Relaxed structures from a DFT study of a vacancy of W in free-standing monolayer WS2 (2H) under 2% biaxial tension

They can include metastable forms and reference structures, such as a clean host or a free molecule. Learned potentials proposed many of the starting structures, and made any amorphous part.

A slab (S72W35, charge +2, net moment 2 μB), relaxed in r2SCAN+rVV10:
107
Lattice="19.4003 0 0 -9.7001 16.8011 0 0 0 19" pbc="T T F"
S 6.426 13.036 7.945
S 4.804 15.847 7.945
S 3.174 1.832 7.987
S 6.45 1.864 7.96
S 9.693 1.87 7.959
S 12.934 1.871 7.959
S 16.198 1.852 7.978
S -0.021 2.017 7.951
S -1.632 4.741 7.953
S 1.619 4.73 7.955
S 4.84 4.653 7.96
S 8.076 4.662 7.961
S 11.311 4.664 7.961
S 14.545 4.664 7.957
S -3.239 7.484 7.957
S 0.001 7.498 7.953
S 3.238 7.482 7.957
S 6.466 7.459 7.959
S 9.695 7.463 7.961
S 12.927 7.463 7.959
S -4.839 10.255 7.957
S -1.609 10.272 7.957
S 1.619 10.274 7.956
S 4.847 10.26 7.957
S 8.088 10.264 7.959
S 11.312 10.263 7.958
S -6.413 13.019 7.954
S -3.208 13.054 7.953
S 0.006 13.067 7.956
S 3.222 13.061 7.956
S 9.703 13.099 7.98
S -7.972 15.779 7.959
S -4.796 15.838 7.956
S 8.046 15.842 8.038
S -1.603 15.864 7.957
S 1.608 15.868 7.957
W 9.701 0.003 9.5
W 12.917 0.005 9.5
W 4.822 2.784 9.5
W 8.073 2.796 9.5
W 11.312 2.798 9.5
W 14.559 2.797 9.499
W -1.582 2.892 9.497
W 1.557 2.877 9.501
W 3.244 5.623 9.5
W 6.458 5.592 9.5
W 9.694 5.596 9.5
W 12.929 5.597 9.5
W 16.145 5.627 9.5
W -0.003 5.651 9.499
W -1.616 8.415 9.5
W 1.619 8.415 9.5
W 4.854 8.4 9.5
W 8.08 8.396 9.5
W 11.313 8.397 9.5
W 14.546 8.398 9.5
W -3.222 11.195 9.5
W 0.006 11.205 9.5
W 3.232 11.198 9.5
W 6.463 11.182 9.5
W 9.702 11.208 9.501
W 12.945 11.169 9.501
W -7.989 13.981 9.502
W -4.81 13.974 9.501
W -1.604 13.996 9.5
W 1.614 14.001 9.5
W 4.831 13.989 9.5
W 8.004 13.963 9.5
W -6.431 16.713 9.501
W 6.398 16.75 9.499
W -3.21 16.799 9.501
S 3.174 1.833 11.015
S 6.45 1.865 11.04
S 9.694 1.87 11.041
S 12.934 1.871 11.04
S 16.199 1.852 11.019
S -0.018 2.015 11.046
S -1.631 4.739 11.045
S 1.619 4.732 11.044
S 4.84 4.654 11.04
S 8.076 4.662 11.039
S 11.311 4.664 11.039
S 14.545 4.663 11.042
S -3.239 7.484 11.043
S 0.001 7.498 11.047
S 3.238 7.482 11.043
S 6.466 7.459 11.041
S 9.695 7.462 11.039
S 12.927 7.462 11.041
S -4.839 10.254 11.043
S -1.609 10.272 11.043
S 1.619 10.274 11.044
S 4.846 10.26 11.043
S 8.087 10.264 11.041
S 11.312 10.263 11.043
S -6.411 13.018 11.048
S -3.207 13.054 11.047
S 0.007 13.067 11.044
S 3.222 13.061 11.044
S 9.702 13.098 11.022
S -7.971 15.776 11.045
S -4.796 15.838 11.046
S 8.047 15.844 10.959
S -1.602 15.864 11.043
S 1.609 15.868 11.043
S 6.426 13.036 11.055
S 4.805 15.848 11.054

A slab (S72W35, charge +2), relaxed in r2SCAN+rVV10:
107
Lattice="19.4003 0 0 -9.7001 16.8011 0 0 0 19" pbc="T T F"
S 3.25 1.876 7.919
S 6.498 1.878 7.949
S 0.057 2.052 7.921
S 14.557 4.647 7.949
S -1.619 4.73 7.93
S 4.873 4.688 7.943
S 1.651 4.787 7.927
S -3.239 7.485 7.943
S -0.001 7.512 7.939
S -6.445 13.024 7.945
S -4.794 15.853 7.921
S 16.221 1.832 7.985
S 9.725 1.866 7.957
S 12.951 1.855 7.968
S 8.102 4.666 7.956
S 11.329 4.656 7.957
S 12.938 7.45 7.953
S 3.242 7.497 7.95
S 6.476 7.467 7.956
S 9.71 7.456 7.962
S 8.087 10.249 7.967
S 11.311 10.245 7.976
S -4.849 10.253 7.957
S -1.623 10.28 7.95
S 1.606 10.279 7.955
S 4.835 10.256 7.96
S 6.42 13.033 7.983
S -3.235 13.067 7.969
S -0.006 13.07 7.957
S 3.206 13.055 7.964
S 9.674 13.069 8.009
S 4.775 15.83 7.972
S 7.948 15.807 8.005
S -1.592 15.869 7.953
S 1.61 15.862 7.967
S -8.313 15.977 8.45
W 1.601 2.918 9.417
W 3.412 0.032 9.48
W 6.496 0.01 9.491
W 9.706 0.003 9.507
W 4.85 2.812 9.475
W 8.11 2.798 9.497
W 11.335 2.795 9.506
W 14.576 2.784 9.502
W -1.57 2.896 9.507
W -3.242 5.623 9.482
W 3.268 5.636 9.493
W 6.481 5.604 9.496
W 9.714 5.591 9.502
W 12.946 5.585 9.498
W 0.004 5.657 9.479
W -1.621 8.416 9.492
W 1.615 8.42 9.496
W 4.851 8.399 9.502
W 8.086 8.384 9.506
W 11.331 8.377 9.507
W 14.549 8.393 9.497
W -3.234 11.192 9.501
W -0.013 11.207 9.501
W 3.215 11.191 9.508
W 6.452 11.152 9.509
W 9.689 11.192 9.525
W 12.939 11.169 9.512
W 11.377 13.828 9.521
W -4.87 14.011 9.5
W -1.61 14.005 9.501
W 1.601 13.995 9.511
W 4.802 13.968 9.523
W 6.406 16.711 9.493
W 3.209 16.796 9.522
W 7.974 13.954 9.582
S -8.299 16.013 10.545
S 16.225 1.834 11.016
S 3.218 1.887 10.991
S 6.48 1.882 11.026
S -0.012 2.007 10.989
S -1.621 4.747 11.03
S 1.622 4.721 11.018
S 4.867 4.67 11.034
S 8.097 4.662 11.041
S 11.331 4.661 11.047
S 14.568 4.656 11.037
S 9.709 7.45 11.047
S 12.946 7.445 11.047
S -3.232 7.475 11.037
S -0.004 7.495 11.039
S 3.235 7.484 11.043
S 6.471 7.457 11.047
S -4.84 10.245 11.049
S -1.622 10.27 11.045
S 1.6 10.269 11.047
S -3.235 13.068 11.032
S -1.605 15.872 11.046
S 9.716 1.87 11.05
S 12.953 1.869 11.055
S 4.828 10.243 11.053
S 8.076 10.236 11.059
S 11.321 10.233 11.053
S -6.428 13.026 11.08
S 3.194 13.044 11.064
S 6.381 12.977 11.074
S 9.699 13.046 11.081
S -0.015 13.065 11.052
S 7.957 15.726 11.074
S 4.796 15.837 11.072
S -4.803 15.869 11.056
S 1.598 15.862 11.061

A slab (S72W35, charge +2, net moment 2 μB), relaxed in r2SCAN+rVV10:
107
Lattice="19.4003 0 0 -9.7001 16.8011 0 0 0 19" pbc="T T F"
S -6.444 13.019 7.927
S 4.793 15.836 7.95
S -4.796 15.853 7.928
S 16.218 1.847 7.995
S 3.231 1.882 7.958
S 6.487 1.88 7.96
S 9.716 1.867 7.956
S 12.946 1.866 7.962
S 0.023 2.03 7.983
S -1.619 4.739 7.954
S 4.866 4.68 7.958
S 8.095 4.665 7.961
S 11.327 4.659 7.96
S 14.557 4.653 7.96
S 1.636 4.765 7.952
S 12.939 7.449 7.956
S -3.234 7.482 7.956
S 0.001 7.505 7.954
S 3.24 7.492 7.961
S 6.472 7.462 7.959
S 9.707 7.45 7.959
S -4.842 10.248 7.954
S 8.079 10.236 7.961
S 11.321 10.234 7.962
S -1.619 10.276 7.956
S 1.609 10.277 7.958
S 4.838 10.252 7.956
S 6.416 13.015 7.953
S 9.68 13.027 7.958
S -3.234 13.066 7.968
S -0.005 13.068 7.955
S 3.209 13.053 7.959
S -1.599 15.87 7.956
S 1.608 15.866 7.959
S 8.021 15.824 8.074
S -8.291 15.98 8.439
W 3.42 0.026 9.494
W 6.492 0.01 9.499
W 9.704 0.004 9.504
W 12.917 -0.001 9.507
W 4.847 2.811 9.499
W 8.106 2.797 9.502
W 11.327 2.797 9.505
W 14.567 2.79 9.509
W -1.581 2.911 9.521
W 1.602 2.926 9.489
W -3.245 5.625 9.503
W 3.264 5.634 9.506
W 6.476 5.604 9.504
W 9.71 5.591 9.504
W 12.944 5.589 9.504
W 0.004 5.658 9.506
W -1.618 8.418 9.503
W 1.617 8.423 9.505
W 4.854 8.401 9.506
W 8.087 8.378 9.505
W 11.325 8.376 9.503
W 14.549 8.393 9.502
W -3.235 11.193 9.501
W -0.008 11.208 9.504
W 3.224 11.192 9.505
W 6.451 11.161 9.506
W 9.695 11.17 9.506
W 12.947 11.168 9.502
W 11.364 13.816 9.5
W 8.011 13.905 9.51
W -4.872 14.002 9.499
W -1.608 14.003 9.502
W 1.603 13.999 9.505
W 4.818 13.977 9.506
W 6.375 16.733 9.511
S -8.309 15.999 10.526
S 16.209 1.847 11.034
S 3.223 1.88 11.029
S 6.483 1.878 11.04
S 0.004 2.033 11.03
S 4.866 4.675 11.049
S 8.095 4.663 11.046
S 11.327 4.661 11.049
S 14.557 4.658 11.05
S 9.708 7.45 11.049
S -3.236 7.484 11.049
S 12.94 7.45 11.049
S -4.842 10.249 11.05
S 8.079 10.235 11.049
S 11.324 10.234 11.045
S -1.621 10.277 11.05
S -3.236 13.068 11.033
S 7.999 15.801 10.974
S -1.603 15.87 11.046
S 9.714 1.867 11.051
S 12.942 1.867 11.051
S -1.625 4.754 11.06
S 1.633 4.75 11.054
S -0.001 7.506 11.055
S 3.24 7.491 11.051
S 6.472 7.46 11.051
S 1.608 10.278 11.051
S 4.837 10.253 11.055
S -6.442 13.023 11.073
S 6.413 13.013 11.062
S 9.683 13.028 11.053
S -0.007 13.069 11.051
S 3.209 13.054 11.052
S 4.791 15.833 11.068
S -4.801 15.854 11.065
S 1.606 15.865 11.051

A slab (S72W35, charge +2, net moment 4 μB), relaxed in r2SCAN+rVV10:
107
Lattice="19.4003 0 0 -9.7001 16.8011 0 0 0 19" pbc="T T F"
S -1.615 4.739 7.943
S 1.634 4.743 7.945
S -6.444 13.034 7.932
S 6.41 13.015 7.945
S 4.788 15.831 7.943
S -4.811 15.865 7.931
S 16.223 1.835 7.984
S 3.244 1.904 7.954
S 6.488 1.874 7.959
S 9.714 1.868 7.955
S 12.952 1.864 7.956
S 0.012 1.993 8.013
S 4.868 4.682 7.955
S 8.098 4.666 7.956
S 11.331 4.659 7.959
S 14.562 4.653 7.957
S -3.236 7.479 7.957
S -0.001 7.499 7.954
S 3.238 7.488 7.952
S 6.474 7.463 7.954
S 9.709 7.455 7.957
S 12.94 7.455 7.957
S 8.08 10.245 7.955
S 11.321 10.245 7.96
S -4.846 10.256 7.955
S -1.624 10.276 7.955
S 1.605 10.273 7.954
S 4.835 10.253 7.952
S 9.673 13.041 7.954
S -3.238 13.069 7.967
S -0.013 13.067 7.954
S 3.204 13.052 7.951
S 7.975 15.793 8.001
S -1.606 15.87 7.953
S 1.604 15.863 7.955
S -8.305 15.996 8.459
W 6.49 0.001 9.498
W 9.703 0.003 9.497
W 3.4 0.055 9.501
W 4.869 2.819 9.498
W 8.102 2.803 9.497
W 11.332 2.793 9.497
W 14.575 2.785 9.498
W -1.581 2.914 9.499
W 1.651 2.912 9.5
W -3.24 5.618 9.499
W 0.006 5.647 9.5
W 3.255 5.635 9.498
W 6.481 5.603 9.497
W 9.714 5.593 9.497
W 12.947 5.591 9.498
W -1.621 8.418 9.499
W 1.618 8.416 9.498
W 4.854 8.399 9.497
W 8.088 8.387 9.497
W 11.324 8.383 9.499
W 14.549 8.396 9.5
W -6.455 11.18 9.5
W -3.239 11.196 9.5
W -0.01 11.206 9.498
W 3.22 11.192 9.497
W 6.447 11.165 9.496
W 9.693 11.176 9.499
W 11.353 13.829 9.501
W 8.004 13.922 9.498
W -4.864 14.009 9.5
W -1.616 14.007 9.498
W 1.599 13.995 9.497
W 4.811 13.972 9.496
W 6.392 16.71 9.498
W 3.214 16.798 9.497
S -8.304 15.995 10.546
S 16.222 1.835 11.013
S 3.245 1.906 11.045
S 6.489 1.875 11.037
S 9.714 1.868 11.039
S 12.951 1.864 11.039
S 0.012 1.995 10.988
S 4.869 4.683 11.04
S 8.098 4.666 11.038
S 11.331 4.659 11.037
S 14.561 4.652 11.04
S -3.236 7.479 11.042
S 0 7.5 11.044
S 3.24 7.488 11.042
S 6.474 7.464 11.039
S 9.707 7.455 11.038
S 12.939 7.454 11.042
S 8.079 10.245 11.039
S 11.32 10.245 11.038
S -4.846 10.255 11.045
S -1.623 10.277 11.043
S 1.607 10.273 11.041
S 4.835 10.253 11.041
S 6.409 13.014 11.049
S 9.671 13.04 11.044
S -3.237 13.07 11.033
S -0.011 13.068 11.042
S 3.204 13.051 11.042
S 7.972 15.79 10.997
S -1.604 15.87 11.043
S 1.604 15.863 11.039
S -1.615 4.738 11.056
S 1.636 4.745 11.053
S -6.444 13.033 11.069
S 4.788 15.83 11.052
S -4.808 15.865 11.067

A slab (S72W35), relaxed in r2SCAN+rVV10:
107
Lattice="19.4003 0 0 -9.7001 16.8011 0 0 0 19" pbc="T T F"
S -0.019 2.02 7.941
S 0 7.498 7.95
S 7.966 15.778 7.95
S 3.185 1.844 7.986
S 16.212 1.835 7.983
S 6.46 1.867 7.962
S 9.699 1.871 7.959
S 12.941 1.871 7.956
S -1.63 4.744 7.956
S 1.624 4.729 7.956
S 4.85 4.659 7.957
S 8.084 4.666 7.96
S 11.317 4.668 7.959
S 14.553 4.661 7.96
S -3.237 7.484 7.956
S 3.238 7.486 7.953
S 6.471 7.466 7.959
S 9.699 7.468 7.96
S 12.93 7.465 7.958
S -4.837 10.256 7.953
S -1.612 10.27 7.954
S 1.613 10.271 7.954
S 4.839 10.257 7.958
S 8.088 10.274 7.963
S 11.309 10.273 7.957
S -6.419 13.035 7.959
S 6.41 13.019 7.96
S -3.207 13.054 7.952
S -0.001 13.063 7.954
S 3.208 13.052 7.952
S 9.705 13.125 7.992
S -7.95 15.815 7.955
S -4.778 15.843 7.96
S 4.794 15.842 7.957
S -1.602 15.864 7.958
S 1.598 15.863 7.953
W 6.499 0.001 9.507
W 9.7 0.001 9.501
W 12.901 0 9.496
W 4.832 2.79 9.501
W 8.081 2.8 9.502
W 11.32 2.801 9.499
W 14.569 2.79 9.498
W -1.564 2.878 9.478
W 1.566 2.878 9.515
W -3.249 5.628 9.503
W 3.25 5.628 9.495
W 6.466 5.598 9.5
W 9.701 5.601 9.501
W 12.936 5.598 9.5
W 0 5.652 9.499
W -4.85 8.401 9.5
W -1.616 8.414 9.5
W 1.616 8.414 9.499
W 4.851 8.401 9.501
W 8.085 8.403 9.502
W 11.316 8.404 9.5
W -6.451 11.174 9.496
W -3.222 11.195 9.499
W 0 11.201 9.501
W 3.222 11.195 9.502
W 6.451 11.173 9.506
W 9.701 11.223 9.503
W -7.99 14.008 9.523
W -4.806 13.976 9.502
W -1.605 13.994 9.502
W 1.605 13.994 9.5
W 4.805 13.975 9.501
W 7.99 14.008 9.489
W -6.425 16.718 9.485
W 6.426 16.717 9.514
S 3.188 1.836 11.014
S 16.219 1.844 11.01
S 6.46 1.871 11.045
S 9.702 1.872 11.043
S 12.942 1.868 11.039
S 0.021 2.009 11.046
S -1.622 4.727 11.041
S 1.63 4.742 11.041
S 4.847 4.661 11.04
S 8.083 4.668 11.042
S 11.318 4.667 11.041
S 14.552 4.659 11.042
S -3.237 7.485 11.046
S 0 7.497 11.049
S 3.237 7.483 11.044
S 6.47 7.465 11.043
S 9.702 7.468 11.042
S 12.93 7.466 11.042
S -4.838 10.256 11.044
S -1.613 10.271 11.046
S 1.612 10.27 11.047
S 4.836 10.255 11.049
S 8.09 10.272 11.046
S 11.314 10.273 11.04
S -6.407 13.017 11.044
S 6.415 13.031 11.045
S 0.001 13.062 11.047
S 9.695 13.121 11.019
S -4.794 15.843 11.046
S 4.778 15.843 11.042
S -1.598 15.863 11.049
S 1.602 15.864 11.044
S -3.207 13.052 11.051
S 3.207 13.053 11.051
S -7.963 15.775 11.059
S 7.943 15.809 11.057

A slab (S72W35, net moment 2 μB), relaxed in r2SCAN+rVV10:
107
Lattice="19.4003 0 0 -9.7001 16.8011 0 0 0 19" pbc="T T F"
S 7.902 15.757 7.935
S 16.227 1.82 7.992
S 0.031 1.922 8.01
S 3.25 1.876 7.971
S 6.486 1.876 7.964
S 9.712 1.873 7.963
S 12.95 1.867 7.963
S -1.607 4.71 7.957
S 1.636 4.714 7.959
S 4.869 4.678 7.964
S 8.099 4.675 7.963
S 11.33 4.669 7.964
S 14.564 4.654 7.963
S -3.234 7.474 7.962
S 0.001 7.485 7.958
S 3.238 7.477 7.959
S 6.479 7.473 7.963
S 9.709 7.475 7.965
S 12.937 7.468 7.963
S 4.83 10.247 7.959
S -4.846 10.264 7.963
S -1.62 10.267 7.959
S 1.603 10.261 7.959
S 8.092 10.277 7.964
S 11.312 10.282 7.965
S 3.19 13.042 7.953
S 6.389 13.007 7.958
S -6.425 13.055 7.957
S -3.22 13.061 7.959
S -0.013 13.059 7.959
S 9.69 13.137 7.993
S 4.764 15.829 7.958
S -8.035 15.871 8.028
S -4.803 15.861 7.959
S -1.607 15.867 7.959
S 1.591 15.859 7.959
W 3.304 0 9.508
W 6.497 0.005 9.506
W 9.697 0.001 9.505
W 4.868 2.811 9.507
W 8.1 2.808 9.506
W 11.331 2.8 9.504
W 14.58 2.783 9.503
W -1.543 2.86 9.503
W 1.646 2.861 9.507
W -3.234 5.609 9.505
W 0.009 5.632 9.505
W 3.254 5.625 9.506
W 6.483 5.609 9.506
W 9.713 5.606 9.505
W 12.947 5.598 9.505
W -4.849 8.401 9.505
W -1.616 8.407 9.505
W 1.616 8.405 9.505
W 4.85 8.396 9.505
W 8.092 8.41 9.506
W 11.323 8.41 9.505
W -6.461 11.196 9.506
W -3.228 11.198 9.505
W -0.009 11.196 9.505
W 3.211 11.186 9.504
W 6.443 11.165 9.505
W 9.7 11.23 9.505
W -7.995 14.024 9.505
W -4.822 13.993 9.506
W -1.614 13.999 9.505
W 1.593 13.989 9.504
W 4.787 13.962 9.503
W 7.956 13.992 9.503
W 6.401 16.697 9.501
W 3.194 16.796 9.503
S 16.227 1.818 11.013
S 0.033 1.926 11.004
S 3.25 1.878 11.043
S 6.487 1.876 11.048
S 9.714 1.873 11.047
S 12.951 1.866 11.045
S 4.868 4.68 11.048
S 8.1 4.675 11.048
S 11.33 4.668 11.046
S 14.564 4.653 11.045
S -3.234 7.473 11.048
S 6.478 7.473 11.048
S 9.709 7.475 11.046
S 12.937 7.467 11.047
S -4.846 10.263 11.048
S 8.092 10.278 11.046
S 11.312 10.282 11.046
S 6.39 13.009 11.05
S 9.689 13.138 11.015
S 4.766 15.829 11.048
S -8.029 15.871 10.991
S 1.592 15.859 11.049
S -1.607 4.709 11.052
S 1.636 4.715 11.052
S 0.001 7.485 11.052
S 3.238 7.478 11.052
S 4.83 10.248 11.05
S -1.619 10.266 11.051
S 1.604 10.262 11.051
S 3.191 13.043 11.054
S -6.426 13.054 11.056
S -3.219 13.06 11.052
S -0.011 13.06 11.051
S 7.907 15.761 11.065
S -4.802 15.86 11.055
S -1.605 15.866 11.052

A slab (S72W35), relaxed in r2SCAN+rVV10:
107
Lattice="19.4003 0 0 -9.7001 16.8011 0 0 0 19" pbc="T T F"
S 6.452 1.879 7.875
S 9.699 1.877 7.863
S 12.947 1.879 7.874
S -1.589 4.658 7.945
S 1.589 4.659 7.946
S 4.837 4.673 7.892
S 8.079 4.679 7.866
S 11.32 4.679 7.866
S 14.563 4.673 7.891
S 0 7.434 7.931
S -3.223 7.464 7.895
S 3.222 7.464 7.895
S 6.464 7.476 7.871
S 9.7 7.483 7.864
S 12.935 7.476 7.871
S -1.606 10.245 7.886
S 1.605 10.245 7.886
S -4.829 10.252 7.872
S 4.828 10.252 7.872
S 8.085 10.288 7.863
S 11.314 10.288 7.863
S -6.393 13.026 7.86
S -3.2 13.047 7.865
S -0.001 13.048 7.871
S 3.199 13.047 7.865
S 6.393 13.026 7.86
S 9.699 13.148 7.88
S -7.922 15.797 7.856
S 7.92 15.797 7.855
S -4.789 15.858 7.874
S -1.599 15.861 7.862
S 1.598 15.861 7.862
S 4.787 15.858 7.874
S 3.146 1.861 7.951
S 16.254 1.862 7.95
S 0 1.094 9.309
W 6.507 0.001 9.411
W 9.7 0.003 9.405
W 12.893 0.001 9.411
W 4.839 2.807 9.431
W 8.083 2.811 9.405
W 11.317 2.811 9.405
W 14.56 2.807 9.43
W 6.47 5.612 9.416
W 9.7 5.614 9.404
W 12.929 5.612 9.416
W -4.85 8.4 9.421
W -1.619 8.399 9.447
W 1.618 8.399 9.448
W 4.849 8.4 9.422
W 8.085 8.419 9.406
W 11.314 8.419 9.406
W -6.448 11.181 9.409
W -3.217 11.189 9.42
W -0.001 11.19 9.427
W 3.216 11.19 9.42
W 6.447 11.181 9.409
W 9.7 11.243 9.397
W -7.971 14.024 9.383
W -4.797 13.98 9.411
W -1.602 13.993 9.412
W 1.601 13.993 9.412
W 4.796 13.98 9.411
W 7.97 14.024 9.384
W -6.392 16.753 9.448
W 6.391 16.753 9.446
W -3.243 5.617 9.454
W 0 5.587 9.505
W 3.242 5.617 9.455
W -1.616 2.909 9.552
W 1.615 2.909 9.552
S 9.7 1.877 10.944
S 8.091 4.677 10.949
S 11.309 4.677 10.948
S 9.7 7.482 10.945
S 8.095 10.292 10.945
S 11.305 10.292 10.944
S -6.413 13.038 10.948
S 6.411 13.037 10.948
S 9.7 13.162 10.893
S 7.94 15.814 10.95
S 3.253 1.851 10.996
S 6.478 1.876 10.953
S 12.922 1.876 10.952
S 16.147 1.85 10.995
S 4.875 4.673 10.973
S 14.525 4.673 10.972
S -3.252 7.488 10.985
S -0.001 7.487 11.006
S 3.251 7.488 10.985
S 6.481 7.48 10.956
S 12.919 7.479 10.956
S -4.842 10.261 10.96
S -1.614 10.269 10.977
S 1.613 10.269 10.978
S 4.841 10.262 10.961
S -3.203 13.054 10.963
S -0.001 13.063 10.962
S 3.202 13.054 10.963
S -7.94 15.815 10.951
S -4.761 15.841 10.965
S 4.761 15.841 10.964
S -1.594 15.866 10.955
S 1.593 15.866 10.955
S 0 1.994 11.145
S -1.67 4.734 11.073
S 1.668 4.735 11.074

A slab (S72W35, net moment 4 μB), relaxed in r2SCAN+rVV10:
107
Lattice="19.4003 0 0 -9.7001 16.8011 0 0 0 19" pbc="T T F"
S -1.622 4.724 7.949
S 1.622 4.724 7.949
S -6.42 13.034 7.948
S 6.419 13.033 7.948
S -4.798 15.844 7.949
S 4.797 15.843 7.948
S 0.001 1.931 8.035
S 3.212 1.854 7.976
S 6.467 1.869 7.959
S 9.7 1.869 7.957
S 12.933 1.869 7.958
S 16.19 1.853 7.976
S 4.852 4.666 7.959
S 8.084 4.667 7.958
S 11.316 4.667 7.958
S 14.548 4.665 7.958
S -3.237 7.48 7.955
S 0 7.493 7.953
S 3.237 7.48 7.955
S 6.469 7.465 7.958
S 9.7 7.466 7.958
S 12.931 7.465 7.957
S -4.841 10.257 7.954
S -1.613 10.269 7.954
S 1.613 10.269 7.954
S 4.84 10.257 7.955
S 8.085 10.265 7.958
S 11.315 10.265 7.958
S -3.211 13.054 7.953
S 0 13.063 7.954
S 3.21 13.054 7.953
S 9.7 13.092 7.975
S -8.03 15.837 8.038
S 8.028 15.835 8.034
S -1.604 15.864 7.955
S 1.603 15.864 7.955
W 9.7 0 9.5
W 12.909 -0.002 9.499
W 4.845 2.797 9.501
W 8.084 2.8 9.5
W 11.317 2.8 9.5
W 14.556 2.796 9.5
W -1.61 2.885 9.5
W 1.613 2.885 9.501
W -3.245 5.621 9.5
W 0 5.64 9.5
W 3.244 5.622 9.501
W 6.467 5.6 9.5
W 9.7 5.6 9.5
W 12.933 5.6 9.499
W -4.851 8.4 9.499
W -1.618 8.411 9.5
W 1.618 8.412 9.5
W 4.851 8.4 9.5
W 8.084 8.399 9.5
W 11.317 8.399 9.5
W -6.454 11.18 9.499
W -3.224 11.194 9.499
W 0 11.2 9.5
W 3.224 11.194 9.5
W 6.453 11.18 9.5
W 9.7 11.206 9.5
W -8.008 13.961 9.5
W -4.816 13.981 9.5
W -1.607 13.996 9.5
W 1.606 13.996 9.5
W 4.815 13.98 9.499
W 8.008 13.962 9.5
W -6.395 16.756 9.501
W -3.209 16.799 9.5
W 6.396 16.752 9.5
S 0 1.931 10.966
S 3.212 1.854 11.026
S 6.468 1.869 11.042
S 9.701 1.869 11.042
S 12.933 1.869 11.041
S 16.19 1.853 11.024
S 4.852 4.666 11.042
S 8.084 4.667 11.042
S 11.316 4.667 11.041
S 14.548 4.665 11.041
S -3.237 7.48 11.044
S 0 7.493 11.047
S 3.237 7.48 11.045
S 6.469 7.465 11.043
S 9.7 7.466 11.041
S 12.931 7.465 11.042
S -4.841 10.257 11.044
S -1.613 10.269 11.045
S 1.613 10.269 11.045
S 4.84 10.257 11.045
S 8.085 10.265 11.042
S 11.315 10.265 11.041
S -3.211 13.054 11.046
S 0 13.063 11.045
S 3.211 13.054 11.047
S 9.7 13.091 11.025
S -8.03 15.836 10.963
S 8.027 15.834 10.967
S -1.604 15.864 11.045
S 1.603 15.864 11.044
S -1.622 4.725 11.051
S 1.622 4.725 11.052
S -6.42 13.034 11.051
S 6.419 13.034 11.051
S -4.798 15.843 11.052
S 4.797 15.843 11.051

A slab (S72W35, charge +1, net moment 1 μB), relaxed in r2SCAN+rVV10:
107
Lattice="19.4003 0 0 -9.7001 16.8011 0 0 0 19" pbc="T T F"
S -6.425 13.035 7.947
S -4.799 15.847 7.945
S 16.225 1.833 7.99
S 3.208 1.854 7.976
S 6.472 1.873 7.957
S 9.709 1.87 7.957
S 12.949 1.865 7.96
S 0.025 2.012 7.954
S -1.619 4.73 7.956
S 1.634 4.745 7.952
S 4.859 4.667 7.956
S 8.091 4.666 7.958
S 11.325 4.663 7.959
S 14.559 4.654 7.959
S -3.237 7.483 7.955
S 0 7.499 7.95
S 3.24 7.486 7.955
S 6.474 7.464 7.957
S 9.705 7.462 7.959
S 12.934 7.459 7.957
S -4.845 10.258 7.956
S -1.618 10.273 7.954
S 1.609 10.272 7.954
S 4.837 10.253 7.956
S 8.089 10.262 7.958
S 11.313 10.262 7.96
S 6.411 13.018 7.957
S -3.219 13.059 7.954
S -0.005 13.066 7.954
S 3.206 13.052 7.953
S 9.696 13.1 7.984
S -8.042 15.844 8.037
S 4.792 15.837 7.96
S 7.971 15.782 7.964
S -1.605 15.867 7.955
S 1.602 15.863 7.957
W 6.488 0.005 9.5
W 9.7 0.003 9.501
W 4.845 2.799 9.499
W 8.092 2.8 9.501
W 11.327 2.797 9.502
W 14.577 2.785 9.502
W -1.558 2.878 9.504
W 1.586 2.894 9.493
W -3.244 5.623 9.5
W 3.257 5.629 9.501
W 6.473 5.599 9.501
W 9.707 5.597 9.501
W 12.942 5.594 9.501
W 0.005 5.652 9.5
W -1.618 8.415 9.5
W 1.616 8.415 9.501
W 4.854 8.398 9.501
W 8.088 8.396 9.502
W 11.321 8.395 9.501
W 14.548 8.399 9.501
W -3.23 11.197 9.5
W -0.005 11.203 9.501
W 3.22 11.193 9.502
W 6.453 11.166 9.502
W 9.699 11.207 9.503
W 12.939 11.181 9.501
W -8.003 13.965 9.502
W -4.828 13.988 9.5
W -1.611 14 9.501
W 1.603 13.994 9.502
W 4.807 13.971 9.504
W 7.986 13.982 9.508
W 6.428 16.711 9.504
W -6.394 16.751 9.498
W 3.207 16.799 9.503
S 16.224 1.834 11.018
S 3.205 1.854 11.017
S 6.47 1.873 11.042
S 9.708 1.87 11.045
S 12.948 1.866 11.045
S 0.019 2.007 11.04
S -1.619 4.733 11.045
S 1.632 4.739 11.046
S 4.858 4.665 11.044
S 8.091 4.665 11.043
S 11.325 4.663 11.043
S 14.559 4.656 11.044
S -3.237 7.482 11.046
S 3.239 7.485 11.046
S 6.474 7.463 11.045
S 9.706 7.462 11.044
S 12.935 7.459 11.045
S -4.844 10.258 11.046
S -1.618 10.273 11.047
S 1.609 10.271 11.048
S 4.837 10.252 11.047
S 8.088 10.261 11.046
S 11.314 10.261 11.044
S -3.219 13.06 11.047
S -0.006 13.065 11.048
S 9.699 13.098 11.025
S -8.044 15.848 10.96
S 4.791 15.837 11.049
S -1.606 15.868 11.046
S 1.6 15.863 11.048
S 0 7.498 11.05
S -6.424 13.035 11.055
S 6.408 13.013 11.051
S 3.204 13.051 11.052
S -4.801 15.848 11.053
S 7.964 15.772 11.055
